Relaxed structures from a DFT study of an adlayer of CH3 on Si-terminated tetragonal WSi2(112)

They can include metastable forms and reference structures, such as a clean host or a free molecule. Learned potentials proposed many of the starting structures, and made any amorphous part.

A slab (C12H36Si60W24), relaxed in rev-vdW-DF2 with the first 48 atoms held:
132
Lattice="12.8777 0 0 -3.2607 9.6582 0 0 0 25" pbc="T T F"
Si 3.079 3.092 6
Si 9.518 3.092 6
Si -0.154 6.311 6
Si 6.285 6.311 6
Si 3.051 9.531 6
Si 9.49 9.531 6
Si 5.51 2.3 6.67
Si 11.949 2.3 6.67
Si 2.276 5.519 6.67
Si 8.715 5.519 6.67
Si -0.957 8.739 6.67
Si 5.482 8.739 6.67
W 1.479 1.485 7.322
W 7.918 1.485 7.322
W 4.685 4.705 7.322
W 11.124 4.705 7.322
W 1.451 7.924 7.322
W 7.89 7.924 7.322
Si 3.887 0.671 7.973
Si 10.326 0.671 7.973
Si 0.654 3.89 7.973
Si 7.093 3.89 7.973
Si 3.86 7.109 7.973
Si 10.299 7.109 7.973
Si 3.085 3.098 8.643
Si 9.524 3.098 8.643
Si -0.148 6.317 8.643
Si 6.29 6.317 8.643
Si 3.057 9.537 8.643
Si 9.496 9.537 8.643
W 5.493 2.283 9.294
W 11.932 2.283 9.294
W 2.26 5.503 9.294
W 8.699 5.503 9.294
W -0.973 8.722 9.294
W 5.465 8.722 9.294
Si 1.462 1.468 9.946
Si 7.901 1.468 9.946
Si 4.668 4.688 9.946
Si 11.107 4.688 9.946
Si 1.435 7.907 9.946
Si 7.874 7.907 9.946
Si 3.893 0.676 10.616
Si 10.332 0.676 10.616
Si 0.66 3.896 10.616
Si 7.099 3.896 10.616
Si 3.866 7.115 10.616
Si 10.304 7.115 10.616
W 3.065 3.106 11.217
W 9.503 3.106 11.217
W -0.158 6.312 11.22
W 6.281 6.312 11.22
W 3.065 9.513 11.298
W 9.504 9.513 11.298
Si 5.468 2.338 11.917
Si 11.907 2.338 11.917
Si 2.258 5.492 11.95
Si 8.697 5.492 11.95
Si -0.96 8.722 11.973
Si 5.479 8.722 11.974
Si 4.711 4.734 12.632
Si 11.15 4.734 12.632
Si 1.509 7.839 12.642
Si 7.947 7.84 12.642
Si 1.524 1.557 12.733
Si 7.963 1.557 12.734
W 3.909 0.719 13.096
W 10.348 0.719 13.097
W 0.652 3.941 13.162
W 7.091 3.941 13.162
W 3.928 7.063 13.211
W 10.367 7.063 13.212
Si 6.208 0.061 13.793
Si 12.647 0.062 13.793
Si 2.87 2.749 14.479
Si 9.309 2.75 14.48
Si 2.505 5.241 14.502
Si 8.943 5.242 14.502
Si -0.407 5.936 14.466
Si 6.032 5.937 14.465
Si -0.002 8.339 14.518
Si 6.437 8.34 14.52
Si 5.401 2.457 14.555
Si 11.84 2.457 14.555
H 3.752 7.498 15.167
H 10.191 7.499 15.167
C 3.473 8.617 15.24
C 9.913 8.618 15.241
H -2.148 9.086 15.796
H 4.29 9.085 15.797
H 2.589 8.573 15.891
H 9.028 8.574 15.892
C 2.347 2.357 16.285
C 8.786 2.36 16.285
C -0.855 5.692 16.319
C 5.583 5.692 16.318
H 2.246 1.276 16.443
H 8.686 1.278 16.445
C 5.563 2.034 16.433
C 12.002 2.035 16.433
H -1.293 4.692 16.423
H 5.144 4.692 16.42
C 2.402 5.428 16.411
C 8.841 5.43 16.411
C 0.21 8.541 16.437
C 6.649 8.542 16.438
H 1.389 2.831 16.499
H 7.827 2.833 16.498
H -0.062 1.317 16.589
H 6.378 1.317 16.589
H 0.675 9.51 16.644
H 7.117 9.51 16.645
H -1.591 6.429 16.662
H 4.848 6.429 16.662
H 2.316 6.478 16.723
H 8.756 6.481 16.723
H 4.642 1.575 16.804
H 11.08 1.579 16.805
H 1.549 4.871 16.802
H 7.988 4.874 16.804
H 3.299 5.018 16.884
H 9.738 5.021 16.884
H 0.839 7.745 16.854
H 7.275 7.744 16.856
H 3.069 2.746 17.015
H 9.507 2.75 17.015
H 6.437 5.749 16.999
H -0.001 5.752 17
H -0.741 8.496 16.987
H 5.698 8.501 16.988
H -0.661 2.915 17.057
H 5.775 2.914 17.058

A slab (C12H36Si60W24), relaxed in rev-vdW-DF2 with the first 48 atoms held:
132
Lattice="12.8777 0 0 -3.2607 9.6582 0 0 0 25" pbc="T T F"
Si 3.079 3.092 6
Si 9.518 3.092 6
Si -0.154 6.311 6
Si 6.285 6.311 6
Si 3.051 9.531 6
Si 9.49 9.531 6
Si 5.51 2.3 6.67
Si 11.949 2.3 6.67
Si 2.276 5.519 6.67
Si 8.715 5.519 6.67
Si -0.957 8.739 6.67
Si 5.482 8.739 6.67
W 1.479 1.485 7.322
W 7.918 1.485 7.322
W 4.685 4.705 7.322
W 11.124 4.705 7.322
W 1.451 7.924 7.322
W 7.89 7.924 7.322
Si 3.887 0.671 7.973
Si 10.326 0.671 7.973
Si 0.654 3.89 7.973
Si 7.093 3.89 7.973
Si 3.86 7.109 7.973
Si 10.299 7.109 7.973
Si 3.085 3.098 8.643
Si 9.524 3.098 8.643
Si -0.148 6.317 8.643
Si 6.29 6.317 8.643
Si 3.057 9.537 8.643
Si 9.496 9.537 8.643
W 5.493 2.283 9.294
W 11.932 2.283 9.294
W 2.26 5.503 9.294
W 8.699 5.503 9.294
W -0.973 8.722 9.294
W 5.465 8.722 9.294
Si 1.462 1.468 9.946
Si 7.901 1.468 9.946
Si 4.668 4.688 9.946
Si 11.107 4.688 9.946
Si 1.435 7.907 9.946
Si 7.874 7.907 9.946
Si 3.893 0.676 10.616
Si 10.332 0.676 10.616
Si 0.66 3.896 10.616
Si 7.099 3.896 10.616
Si 3.866 7.115 10.616
Si 10.304 7.115 10.616
W 3.074 3.094 11.222
W 9.513 3.094 11.222
W 3.036 9.546 11.213
W 9.475 9.546 11.213
W -0.14 6.295 11.308
W 6.299 6.295 11.308
Si -0.999 8.779 11.916
Si 5.44 8.779 11.916
Si 5.491 2.272 11.952
Si 11.93 2.272 11.952
Si 2.274 5.5 11.982
Si 8.713 5.5 11.982
Si 1.502 1.515 12.631
Si 7.941 1.515 12.631
Si 4.748 4.622 12.64
Si 11.187 4.622 12.64
Si 1.492 7.995 12.703
Si 7.931 7.995 12.703
W 3.883 7.159 13.099
W 10.322 7.159 13.099
W 3.88 0.727 13.163
W 10.319 0.727 13.163
W 0.718 3.837 13.21
W 7.157 3.836 13.21
Si -0.257 6.525 13.812
Si 6.182 6.524 13.813
Si 5.741 1.998 14.511
Si 12.181 1.999 14.511
Si 2.829 2.747 14.467
Si 9.268 2.748 14.467
Si 3.286 5.142 14.544
Si 9.726 5.142 14.544
Si 2.784 9.149 14.474
Si 9.223 9.149 14.474
Si -1.121 8.968 14.553
Si 5.318 8.967 14.553
H 0.533 4.269 15.145
H 6.972 4.267 15.145
C 0.296 5.4 15.237
C 6.735 5.398 15.237
H 1.143 5.831 15.778
H 7.582 5.83 15.778
H -0.563 5.359 15.921
H 5.875 5.358 15.921
H 1.372 7.903 16.083
H 7.812 7.903 16.084
C 2.266 8.524 16.209
C 8.706 8.524 16.209
C 2.384 2.539 16.328
C 8.823 2.539 16.328
C 5.644 2.149 16.425
C 12.084 2.149 16.425
H 1.951 1.544 16.469
H 8.39 1.544 16.469
C 3.549 5.35 16.454
C 9.989 5.35 16.455
C -0.958 8.807 16.476
C 5.481 8.805 16.476
H 4.108 6.277 16.631
H 10.551 6.276 16.631
H 3.05 7.895 16.636
H 9.491 7.896 16.637
H 1.644 3.283 16.651
H 8.083 3.282 16.651
H 4.755 1.63 16.791
H 11.194 1.631 16.791
H -0.827 3.194 16.766
H 5.609 3.194 16.765
H -0.803 7.763 16.79
H 5.636 7.761 16.79
H -0.096 9.39 16.815
H 6.342 9.388 16.816
H 0.079 1.681 16.892
H 6.517 1.683 16.892
H 4.1 4.507 16.889
H 10.538 4.506 16.89
H 2.035 9.315 16.934
H 8.473 9.315 16.933
H 3.238 2.621 17.006
H 9.676 2.62 17.006
H 2.602 5.426 17.009
H 9.043 5.429 17.009
H -1.846 9.183 16.999
H 4.593 9.181 17

A slab (C13H39Si60W24), relaxed in rev-vdW-DF2 with the first 48 atoms held:
136
Lattice="12.8777 0 0 -3.2607 9.6582 0 0 0 25" pbc="T T F"
Si 3.079 3.092 6
Si 9.518 3.092 6
Si -0.154 6.311 6
Si 6.285 6.311 6
Si 3.051 9.531 6
Si 9.49 9.531 6
Si 5.51 2.3 6.67
Si 11.949 2.3 6.67
Si 2.276 5.519 6.67
Si 8.715 5.519 6.67
Si -0.957 8.739 6.67
Si 5.482 8.739 6.67
W 1.479 1.485 7.322
W 7.918 1.485 7.322
W 4.685 4.705 7.322
W 11.124 4.705 7.322
W 1.451 7.924 7.322
W 7.89 7.924 7.322
Si 3.887 0.671 7.973
Si 10.326 0.671 7.973
Si 0.654 3.89 7.973
Si 7.093 3.89 7.973
Si 3.86 7.109 7.973
Si 10.299 7.109 7.973
Si 3.085 3.098 8.643
Si 9.524 3.098 8.643
Si -0.148 6.317 8.643
Si 6.29 6.317 8.643
Si 3.057 9.537 8.643
Si 9.496 9.537 8.643
W 5.493 2.283 9.294
W 11.932 2.283 9.294
W 2.26 5.503 9.294
W 8.699 5.503 9.294
W -0.973 8.722 9.294
W 5.465 8.722 9.294
Si 1.462 1.468 9.946
Si 7.901 1.468 9.946
Si 4.668 4.688 9.946
Si 11.107 4.688 9.946
Si 1.435 7.907 9.946
Si 7.874 7.907 9.946
Si 3.893 0.676 10.616
Si 10.332 0.676 10.616
Si 0.66 3.896 10.616
Si 7.099 3.896 10.616
Si 3.866 7.115 10.616
Si 10.304 7.115 10.616
W 3.076 3.096 11.233
W 9.511 3.089 11.213
W 3.035 9.55 11.225
W 9.481 9.532 11.219
W -0.164 6.288 11.274
W 6.306 6.292 11.288
Si 5.497 2.271 11.947
Si 2.28 5.515 11.944
Si 5.442 8.775 11.908
Si 11.923 2.28 11.958
Si 8.714 5.485 11.98
Si -1.008 8.76 12.032
Si 1.507 1.525 12.607
Si 7.953 1.52 12.602
Si 4.729 4.632 12.645
Si 11.158 4.622 12.653
Si 1.489 8.005 12.734
Si 7.938 7.963 12.707
W 10.318 0.695 13.138
W 3.886 7.168 13.086
W 3.922 0.777 13.196
W 7.153 3.848 13.228
W 0.72 3.869 13.186
W 10.317 7.107 13.183
Si -0.085 6.439 13.771
Si 6.162 6.471 13.773
Si 2.883 2.889 14.396
Si -0.629 1.952 14.47
Si 5.779 2.053 14.52
Si 9.255 2.6 14.469
Si 9.495 5.004 14.495
Si 5.432 8.858 14.539
Si 2.954 9.242 14.473
Si 9.156 9.18 14.464
Si 3.199 5.249 14.565
H 2.265 0.513 14.656
H 0.568 9.131 14.849
H 0.565 4.096 15.131
H 6.954 4.284 15.191
C 0.164 5.175 15.197
C 6.601 5.38 15.245
Si -1.408 7.863 15.23
C -0.419 9.448 15.277
H -0.829 5.039 15.638
H 5.669 5.293 15.819
H 0.828 5.622 15.943
H 7.346 5.88 15.866
H 8.06 1.351 16.229
H 1.895 7.756 16.211
H 3.036 0.224 16.258
H 1.655 1.761 16.29
C 8.919 2.034 16.277
C 12.039 2.452 16.333
C 2.414 2.551 16.25
C 2.398 8.733 16.256
C 5.672 2.446 16.399
H 11.196 3.141 16.433
C 9.417 5.166 16.43
C 5.679 8.355 16.383
C 8.833 8.927 16.355
H 5.021 3.316 16.535
C 3.291 5.467 16.492
H 6.652 7.87 16.505
H 9.778 1.448 16.617
H 8.717 7.869 16.617
H 0.046 2.957 16.727
H 1.974 3.438 16.718
H 9.354 6.213 16.74
H 3.763 6.428 16.706
H 4.923 7.625 16.678
H 1.711 9.443 16.726
H 7.934 9.456 16.68
H 6.655 2.709 16.801
H 3.257 2.237 16.876
H 8.565 4.631 16.861
H 10.319 4.738 16.89
H 3.265 8.641 16.92
H 9.675 9.328 16.942
H 5.268 1.625 17.001
H 11.838 1.595 16.981
H 8.711 2.796 17.036
H 3.861 4.673 16.991
H 2.306 5.489 16.982
C -1.143 7.352 17.051
H 5.632 9.202 17.079
H -0.067 7.484 17.249
H -1.431 6.343 17.351
H -1.672 8.066 17.701

A slab (C13H39Si60W24), relaxed in rev-vdW-DF2 with the first 48 atoms held:
136
Lattice="12.8777 0 0 -3.2607 9.6582 0 0 0 25" pbc="T T F"
Si 3.079 3.092 6
Si 9.518 3.092 6
Si -0.154 6.311 6
Si 6.285 6.311 6
Si 3.051 9.531 6
Si 9.49 9.531 6
Si 5.51 2.3 6.67
Si 11.949 2.3 6.67
Si 2.276 5.519 6.67
Si 8.715 5.519 6.67
Si -0.957 8.739 6.67
Si 5.482 8.739 6.67
W 1.479 1.485 7.322
W 7.918 1.485 7.322
W 4.685 4.705 7.322
W 11.124 4.705 7.322
W 1.451 7.924 7.322
W 7.89 7.924 7.322
Si 3.887 0.671 7.973
Si 10.326 0.671 7.973
Si 0.654 3.89 7.973
Si 7.093 3.89 7.973
Si 3.86 7.109 7.973
Si 10.299 7.109 7.973
Si 3.085 3.098 8.643
Si 9.524 3.098 8.643
Si -0.148 6.317 8.643
Si 6.29 6.317 8.643
Si 3.057 9.537 8.643
Si 9.496 9.537 8.643
W 5.493 2.283 9.294
W 11.932 2.283 9.294
W 2.26 5.503 9.294
W 8.699 5.503 9.294
W -0.973 8.722 9.294
W 5.465 8.722 9.294
Si 1.462 1.468 9.946
Si 7.901 1.468 9.946
Si 4.668 4.688 9.946
Si 11.107 4.688 9.946
Si 1.435 7.907 9.946
Si 7.874 7.907 9.946
Si 3.893 0.676 10.616
Si 10.332 0.676 10.616
Si 0.66 3.896 10.616
Si 7.099 3.896 10.616
Si 3.866 7.115 10.616
Si 10.304 7.115 10.616
W 3.083 3.076 11.212
W 9.504 3.087 11.219
W 6.278 6.303 11.209
W 3.051 9.536 11.244
W -0.129 6.336 11.32
W 9.481 9.529 11.259
Si 5.489 2.282 11.945
Si 8.68 5.465 11.949
Si 5.45 8.728 11.929
Si 11.9 2.338 11.993
Si 2.279 5.48 11.962
Si -0.978 8.743 12.032
Si 7.901 1.51 12.541
Si 4.728 4.716 12.629
Si 11.116 4.717 12.557
Si 1.508 7.931 12.58
Si 1.503 1.53 12.659
Si 7.82 7.888 12.751
W 10.294 0.735 13.149
W 0.663 3.918 13.134
W 10.258 7.088 13.129
W 3.991 0.723 13.182
W 7.109 3.907 13.182
W 3.931 7.112 13.157
Si 9.379 9.633 13.792
Si -0.395 6.073 14.024
Si 2.753 9.071 14.313
Si 2.762 2.829 14.383
Si 8.88 2.498 14.485
Si 8.5 5.8 14.506
Si 5.998 6.005 14.457
Si 5.823 8.514 14.488
Si 5.31 2.553 14.57
Si 2.711 5.231 14.572
H 2.634 0.522 14.654
Si 11.697 2.517 14.849
H 0.353 8.586 14.842
Si -2.072 8.354 15.195
C -0.398 9.258 15.259
H 10.745 4.881 15.383
C 0.146 6.505 15.819
C 11.022 3.973 15.92
H 1.119 7.002 15.865
H 1.484 1.407 15.987
C 2.04 2.34 16.096
C 2.777 8.935 16.237
H -0.078 9.601 16.249
C 8.457 2.26 16.327
H 0.245 5.537 16.309
C 5.687 5.742 16.326
H 12.537 0.607 16.367
H 7.715 1.458 16.372
H 1.295 3.094 16.361
C 8.651 5.854 16.415
H -0.553 7.089 16.425
C 6.054 8.704 16.377
C 11.953 1.516 16.475
C 5.182 2.381 16.487
H -0.958 4.191 16.518
C 2.678 5.216 16.52
H 3.253 7.979 16.484
H 9.208 0.097 16.642
H 10.247 3.71 16.646
H 5.707 4.678 16.575
H 4.721 6.162 16.598
H 7.094 8.421 16.603
H 6.649 0.063 16.697
H 4.733 1.413 16.734
H 7.988 3.171 16.715
H 9.7 5.857 16.712
H 1.789 8.974 16.711
H 10.954 1.208 16.81
H 8.203 6.786 16.774
H 2.744 2.235 16.93
H 4.534 3.155 16.911
H 3.497 4.61 16.917
H 1.753 4.791 16.911
H 8.146 5.022 16.916
H 2.771 6.225 16.938
H 9.289 1.994 16.987
H 6.147 2.456 16.991
H 6.43 6.237 16.951
H 5.377 8.115 17.001
C -2.528 8.366 17.058
H -0.482 2.137 17.268
H 9.276 8.408 17.263
H -2.059 9.249 17.518
H -2.134 7.476 17.57

A slab (C13H39Si60W24), relaxed in rev-vdW-DF2 with the first 48 atoms held:
136
Lattice="12.8777 0 0 -3.2607 9.6582 0 0 0 25" pbc="T T F"
Si 3.079 3.092 6
Si 9.518 3.092 6
Si -0.154 6.311 6
Si 6.285 6.311 6
Si 3.051 9.531 6
Si 9.49 9.531 6
Si 5.51 2.3 6.67
Si 11.949 2.3 6.67
Si 2.276 5.519 6.67
Si 8.715 5.519 6.67
Si -0.957 8.739 6.67
Si 5.482 8.739 6.67
W 1.479 1.485 7.322
W 7.918 1.485 7.322
W 4.685 4.705 7.322
W 11.124 4.705 7.322
W 1.451 7.924 7.322
W 7.89 7.924 7.322
Si 3.887 0.671 7.973
Si 10.326 0.671 7.973
Si 0.654 3.89 7.973
Si 7.093 3.89 7.973
Si 3.86 7.109 7.973
Si 10.299 7.109 7.973
Si 3.085 3.098 8.643
Si 9.524 3.098 8.643
Si -0.148 6.317 8.643
Si 6.29 6.317 8.643
Si 3.057 9.537 8.643
Si 9.496 9.537 8.643
W 5.493 2.283 9.294
W 11.932 2.283 9.294
W 2.26 5.503 9.294
W 8.699 5.503 9.294
W -0.973 8.722 9.294
W 5.465 8.722 9.294
Si 1.462 1.468 9.946
Si 7.901 1.468 9.946
Si 4.668 4.688 9.946
Si 11.107 4.688 9.946
Si 1.435 7.907 9.946
Si 7.874 7.907 9.946
Si 3.893 0.676 10.616
Si 10.332 0.676 10.616
Si 0.66 3.896 10.616
Si 7.099 3.896 10.616
Si 3.866 7.115 10.616
Si 10.304 7.115 10.616
W 3.078 3.098 11.235
W 9.51 3.087 11.216
W 9.48 9.527 11.213
W 3.034 9.55 11.226
W -0.165 6.29 11.283
W 6.309 6.295 11.309
Si 5.501 2.274 11.944
Si 5.44 8.778 11.912
Si 11.921 2.27 11.953
Si 2.286 5.5 11.961
Si 8.721 5.481 11.991
Si -1.008 8.77 12.038
Si 1.508 1.512 12.597
Si 7.947 1.519 12.608
Si 4.747 4.635 12.627
Si 11.174 4.613 12.652
Si 1.478 8.016 12.712
Si 7.94 7.965 12.67
W 10.305 0.702 13.146
W 3.888 7.161 13.096
W 3.92 0.802 13.193
W 0.714 3.827 13.162
W 7.155 3.845 13.227
W 10.332 7.102 13.185
Si -0.063 6.447 13.777
Si 6.158 6.487 13.8
Si 2.879 2.973 14.429
Si 2.906 9.218 14.435
Si -0.62 1.903 14.463
Si 5.757 2.059 14.534
Si 9.257 2.639 14.473
Si 9.581 5.027 14.518
Si 9.121 9.103 14.455
Si 5.379 8.925 14.558
Si 3.4 5.304 14.657
H 2.115 0.605 14.799
H 0.498 9.302 14.812
H 0.573 4.069 15.101
H 7.005 4.289 15.171
C 0.269 5.177 15.178
C 6.71 5.408 15.246
Si -1.355 7.87 15.23
C -0.496 9.536 15.308
H -0.696 5.101 15.692
H 7.527 5.893 15.786
H 5.848 5.336 15.922
H 1.012 5.589 15.872
H 1.476 7.833 15.908
C 2.265 8.565 16.131
H 3.031 0.246 16.302
C 8.752 2.329 16.302
C 2.415 2.76 16.313
C 8.777 8.79 16.321
H 8.343 1.317 16.367
C 12.108 2.196 16.366
H 1.871 1.831 16.487
C 5.614 2.15 16.451
C 9.598 5.171 16.454
H 8.495 7.746 16.506
C 5.611 8.609 16.454
H 7.97 3.017 16.633
H -0.791 3.259 16.639
H 1.753 3.575 16.633
C 3.632 5.512 16.565
H 6.153 7.67 16.64
H 3.051 8.014 16.648
H 11.193 1.733 16.737
H 7.983 9.432 16.701
H 4.691 1.662 16.771
H 5.604 3.187 16.82
H 9.643 6.215 16.771
H 4.245 6.4 16.758
H 1.867 9.318 16.821
H 6.446 1.63 16.936
H 0.066 1.734 16.902
H 10.478 4.645 16.854
H 8.729 4.708 16.93
H 9.669 9.016 16.925
H 6.194 9.416 16.906
H 9.577 2.41 17.02
H 3.269 2.77 16.996
H 4.091 4.641 17.049
H 4.66 8.571 16.997
H 2.659 5.675 17.055
C -1.059 7.351 17.054
H -1.178 6.298 17.316
H -0.028 7.653 17.294
H -1.719 7.934 17.713

A slab (C13H39Si60W24), relaxed in rev-vdW-DF2 with the first 48 atoms held:
136
Lattice="12.8777 0 0 -3.2607 9.6582 0 0 0 25" pbc="T T F"
Si 3.079 3.092 6
Si 9.518 3.092 6
Si -0.154 6.311 6
Si 6.285 6.311 6
Si 3.051 9.531 6
Si 9.49 9.531 6
Si 5.51 2.3 6.67
Si 11.949 2.3 6.67
Si 2.276 5.519 6.67
Si 8.715 5.519 6.67
Si -0.957 8.739 6.67
Si 5.482 8.739 6.67
W 1.479 1.485 7.322
W 7.918 1.485 7.322
W 4.685 4.705 7.322
W 11.124 4.705 7.322
W 1.451 7.924 7.322
W 7.89 7.924 7.322
Si 3.887 0.671 7.973
Si 10.326 0.671 7.973
Si 0.654 3.89 7.973
Si 7.093 3.89 7.973
Si 3.86 7.109 7.973
Si 10.299 7.109 7.973
Si 3.085 3.098 8.643
Si 9.524 3.098 8.643
Si -0.148 6.317 8.643
Si 6.29 6.317 8.643
Si 3.057 9.537 8.643
Si 9.496 9.537 8.643
W 5.493 2.283 9.294
W 11.932 2.283 9.294
W 2.26 5.503 9.294
W 8.699 5.503 9.294
W -0.973 8.722 9.294
W 5.465 8.722 9.294
Si 1.462 1.468 9.946
Si 7.901 1.468 9.946
Si 4.668 4.688 9.946
Si 11.107 4.688 9.946
Si 1.435 7.907 9.946
Si 7.874 7.907 9.946
Si 3.893 0.676 10.616
Si 10.332 0.676 10.616
Si 0.66 3.896 10.616
Si 7.099 3.896 10.616
Si 3.866 7.115 10.616
Si 10.304 7.115 10.616
W 3.074 3.098 11.23
W 9.517 3.081 11.226
W 3.037 9.549 11.223
W 9.482 9.539 11.234
W -0.167 6.289 11.26
W 6.315 6.293 11.293
Si 5.499 2.278 11.935
Si 2.258 5.503 11.928
Si 5.428 8.766 11.909
Si 11.941 2.255 11.961
Si 8.716 5.45 11.973
Si -1.022 8.747 12.072
Si 7.906 7.899 12.543
Si 7.952 1.512 12.599
Si 1.536 1.565 12.607
Si 4.663 4.61 12.729
Si 11.181 4.639 12.662
Si 1.51 8.024 12.678
W 3.866 7.159 13.071
W 10.344 0.657 13.157
W 3.947 0.765 13.184
W 7.148 3.842 13.232
W 10.272 7.066 13.188
W 0.675 3.9 13.331
Si 0.068 6.326 13.743
Si 6.099 6.423 13.761
Si 2.867 2.808 14.433
Si 8.885 8.863 14.447
Si 5.729 2.106 14.523
Si 11.843 2.245 14.52
Si 9.204 2.577 14.506
Si 9.506 4.981 14.536
Si 2.925 5.234 14.499
Si 5.359 8.87 14.549
Si 2.892 9.249 14.461
H 0.391 9.238 14.769
H 1.916 0.341 14.856
H 6.992 4.326 15.198
C 6.623 5.413 15.25
Si -1.246 7.562 15.236
C -0.608 9.327 15.306
C 0.198 4.529 15.541
H -0.882 4.625 15.707
H 7.381 5.949 15.827
H 5.708 5.326 15.851
H 0.624 5.471 15.902
H 7.853 1.395 16.205
H 0.577 3.762 16.215
H 1.722 7.865 16.2
C 2.3 8.799 16.241
H 2.904 0.014 16.311
C 8.763 2.004 16.283
C 2.559 2.432 16.309
H 1.647 1.833 16.385
C 11.856 2.123 16.445
C 5.657 2.544 16.403
C 3.109 5.526 16.4
C 5.569 8.335 16.389
C 8.876 8.729 16.36
C 9.432 5.078 16.474
H 6.566 7.906 16.536
H 4.861 3.278 16.565
H 3.339 6.581 16.553
H 4.849 7.548 16.634
H 9.546 1.349 16.663
H 6.595 3.003 16.723
H 8.935 7.676 16.654
H 1.652 9.571 16.667
H 11.264 1.268 16.754
H 3.366 1.843 16.75
H -0.012 1.981 16.844
H 3.938 4.931 16.809
H 9.527 6.101 16.842
H -3.11 9.24 16.758
H 8.003 9.168 16.847
H 11.437 3.009 16.933
H 2.425 3.322 16.928
H 10.262 4.5 16.904
H 8.508 4.659 16.885
H 3.139 8.66 16.934
H 8.594 2.784 17.031
H 2.216 5.293 16.992
H 5.464 1.689 17.062
C -1.036 7.098 17.078
H 5.446 9.158 17.106
H -1.163 6.046 17.341
H -0.016 7.404 17.363
H -1.732 7.699 17.685

A slab (C14H42Si60W24), relaxed in rev-vdW-DF2 with the first 48 atoms held:
140
Lattice="12.8777 0 0 -3.2607 9.6582 0 0 0 25" pbc="T T F"
Si 3.079 3.092 6
Si 9.518 3.092 6
Si -0.154 6.311 6
Si 6.285 6.311 6
Si 3.051 9.531 6
Si 9.49 9.531 6
Si 5.51 2.3 6.67
Si 11.949 2.3 6.67
Si 2.276 5.519 6.67
Si 8.715 5.519 6.67
Si -0.957 8.739 6.67
Si 5.482 8.739 6.67
W 1.479 1.485 7.322
W 7.918 1.485 7.322
W 4.685 4.705 7.322
W 11.124 4.705 7.322
W 1.451 7.924 7.322
W 7.89 7.924 7.322
Si 3.887 0.671 7.973
Si 10.326 0.671 7.973
Si 0.654 3.89 7.973
Si 7.093 3.89 7.973
Si 3.86 7.109 7.973
Si 10.299 7.109 7.973
Si 3.085 3.098 8.643
Si 9.524 3.098 8.643
Si -0.148 6.317 8.643
Si 6.29 6.317 8.643
Si 3.057 9.537 8.643
Si 9.496 9.537 8.643
W 5.493 2.283 9.294
W 11.932 2.283 9.294
W 2.26 5.503 9.294
W 8.699 5.503 9.294
W -0.973 8.722 9.294
W 5.465 8.722 9.294
Si 1.462 1.468 9.946
Si 7.901 1.468 9.946
Si 4.668 4.688 9.946
Si 11.107 4.688 9.946
Si 1.435 7.907 9.946
Si 7.874 7.907 9.946
Si 3.893 0.676 10.616
Si 10.332 0.676 10.616
Si 0.66 3.896 10.616
Si 7.099 3.896 10.616
Si 3.866 7.115 10.616
Si 10.304 7.115 10.616
W 3.066 3.12 11.213
W 9.51 3.089 11.216
W -0.147 6.309 11.222
W 6.268 6.298 11.203
W 3.084 9.514 11.294
W 9.496 9.532 11.349
Si 5.463 2.334 11.915
Si 2.269 5.501 11.93
Si 8.676 5.482 11.991
Si -0.976 8.698 11.989
Si 5.469 8.693 11.976
Si 11.883 2.316 12.057
Si 7.969 1.495 12.599
Si 1.555 1.608 12.592
Si 4.714 4.731 12.615
Si 11.173 4.746 12.591
Si 7.882 7.8 12.58
Si 1.472 7.849 12.659
W 3.897 0.723 13.074
W 7.083 3.879 13.149
W 10.365 0.612 13.19
W 0.704 3.996 13.181
W 3.905 7.069 13.225
W 10.321 7.077 13.229
Si 6.153 0.033 13.762
Si 9.492 9.387 13.922
Si 5.392 2.427 14.543
Si 8.989 2.49 14.507
H 0.247 2.657 14.507
Si 2.947 2.84 14.455
Si 9.214 4.867 14.472
Si 2.465 5.353 14.506
Si 6.019 5.803 14.466
Si -0.36 6.06 14.464
Si 6.217 8.191 14.462
Si -0.124 8.416 14.529
H -1.27 3.8 14.859
H 1.896 0.557 15.041
C -0.572 3.04 15.212
H 3.708 7.497 15.168
C 9.23 7.669 15.218
C 3.383 8.607 15.213
Si 11.287 1.456 15.269
H 8.424 6.932 15.269
C 0.869 0.445 15.409
H 8.676 8.56 15.569
H 0.653 1.413 15.847
H 2.455 8.548 15.796
H 4.147 9.093 15.822
H 9.988 7.508 15.99
H -0.108 3.343 16.15
H -2.422 9.391 16.235
C 8.478 2.153 16.325
C 5.686 5.41 16.314
C 5.48 1.888 16.402
C 2.579 2.674 16.369
H 5.211 4.423 16.353
C 9.187 4.976 16.42
C 2.397 5.63 16.404
C -0.718 5.874 16.366
C 6.199 8.336 16.405
C 0.047 8.664 16.445
H 8.24 1.097 16.486
H 3.491 0.063 16.643
H 6.245 1.123 16.553
H 7.603 2.751 16.574
H 1.599 3.079 16.637
H -1.593 6.475 16.629
H 2.226 6.689 16.632
H 4.528 1.441 16.677
H 2.608 1.648 16.742
H -0.938 4.859 16.699
H 6.246 9.378 16.717
H 9.995 4.361 16.833
H 8.245 4.55 16.772
H 5.041 6.116 16.838
H 7.069 7.811 16.827
H 3.321 3.253 16.934
H 1.613 5.046 16.888
H 3.349 5.348 16.859
H 6.627 5.351 16.876
H 9.274 5.971 16.863
H 5.313 7.896 16.871
H 0.884 8.091 16.865
H 9.261 2.438 17.034
H 0.105 6.24 16.981
H -0.849 8.365 17.001
C 11.413 1.025 17.145
H 5.68 2.702 17.112
H 8.479 9.649 17.315
H 12.174 1.69 17.581
H 10.486 1.161 17.71
